Relaxed crystal structures

K3Er4Cu5Te10 (Pmn21), relaxed in r2SCAN+rVV10:
{"group": "Pmn2_1", "cell": {"a": 4.274, "b": 16.411, "c": 17.506}, "sites": [["K", "2a", 0, 0.0783, 0], ["K", "2a", 0, 0.251, 0.1624], ["K", "2a", 0, 0.4174, 0.324], ["Er", "2a", 0, 0.1833, 0.4431], ["Er", "2a", 0, 0.3155, 0.8696], ["Er", "2a", 0, 0.5398, 0.1012], ["Er", "2a", 0, 0.9634, 0.2097], ["Cu", "2a", 0, 0.1923, 0.6131], ["Cu", "2a", 0, 0.3174, 0.6958], ["Cu", "2a", 0, 0.5935, 0.5009], ["Cu", "2a", 0, 0.8466, 0.3473], ["Cu", "2a", 0, 0.9133, 0.8127], ["Te", "2a", 0, 0.0141, 0.3729], ["Te", "2a", 0, 0.1667, 0.7603], ["Te", "2a", 0, 0.338, 0.5485], ["Te", "2a", 0, 0.4758, 0.9418], ["Te", "2a", 0, 0.5791, 0.6501], ["Te", "2a", 0, 0.618, 0.2586], ["Te", "2a", 0, 0.7556, 0.8405], ["Te", "2a", 0, 0.7568, 0.4709], ["Te", "2a", 0, 0.8793, 0.0572], ["Te", "2a", 0, 0.922, 0.6628]]}

CuGa2AsTe2 (I-4m2), relaxed in r2SCAN+rVV10:
{"group": "I-4m2", "cell": {"a": 4.141, "c": 17.755}, "sites": [["Cu", "2a", 0, 0, 0], ["Ga", "4e", 0, 0, 0.3266], ["As", "2c", 0, 0.5, 0.25], ["Te", "4f", 0, 0.5, 0.582]]}

Y7Cu2Te2 (Imm2), relaxed in r2SCAN+rVV10:
{"group": "Imm2", "cell": {"a": 3.943, "b": 15.529, "c": 9.682}, "sites": [["Y", "2a", 0, 0, 0], ["Y", "4d", 0, 0.1269, 0.4167], ["Y", "4d", 0, 0.3136, 0.6169], ["Y", "4d", 0, 0.3563, 0.2627], ["Cu", "4d", 0, 0.2394, 0.9226], ["Te", "2a", 0, 0, 0.6654], ["Te", "2b", 0, 0.5, 0.7606]]}

Y4CuTe (Pnma), relaxed in r2SCAN+rVV10:
{"group": "Pnma", "cell": {"a": 8.331, "b": 3.961, "c": 19.208}, "sites": [["Y", "4c", 0.0282, 0.25, 0.2185], ["Y", "4c", -0.0025, 0.25, 0.9311], ["Y", "4c", 0.1376, 0.25, 0.4462], ["Y", "4c", 0.1516, 0.25, 0.6483], ["Cu", "4c", 0.2504, 0.25, 0.0506], ["Te", "4c", 0.269, 0.25, 0.8136]]}

BaCuTe2 (P4/nmm), relaxed in r2SCAN+rVV10:
{"group": "P4/nmm", "origin": 2, "cell": {"a": 4.878, "c": 10.205}, "sites": [["Ba", "2c", 0.25, 0.25, 0.2947], ["Cu", "2c", 0.25, 0.25, 0.8858], ["Te", "2a", 0.75, 0.25, 0], ["Te", "2c", 0.25, 0.25, 0.6373]]}

BaCuTe2 (P21/c), relaxed in r2SCAN+rVV10:
{"group": "P2_1/c", "cell": {"a": 10.731, "b": 4.67, "c": 9.378, "beta": 89.66}, "sites": [["Ba", "4e", 0.2409, 0.2204, 0.125], ["Cu", "4e", 0.4997, 0.2139, 0.3929], ["Te", "4e", 0.6268, 0.2286, 0.1335], ["Te", "4e", -0.0003, 0.1957, 0.3788]]}

BaCuTe2 (P4/nmm), relaxed in r2SCANh:
{"group": "P4/nmm", "origin": 2, "cell": {"a": 4.899, "c": 10.349}, "sites": [["Ba", "2c", 0.25, 0.25, 0.2995], ["Cu", "2c", 0.25, 0.25, 0.8859], ["Te", "2a", 0.75, 0.25, 0], ["Te", "2c", 0.25, 0.25, 0.6397]]}

BaCuTe2 (P21/c), relaxed in r2SCANh:
{"group": "P2_1/c", "cell": {"a": 10.806, "b": 4.729, "c": 9.548, "beta": 90.08}, "sites": [["Ba", "4e", 0.2352, 0.2022, 0.127], ["Cu", "4e", 0.4986, 0.1983, 0.3978], ["Te", "4e", 0.6242, 0.2149, 0.1358], ["Te", "4e", -0.0004, 0.1806, 0.3806]]}
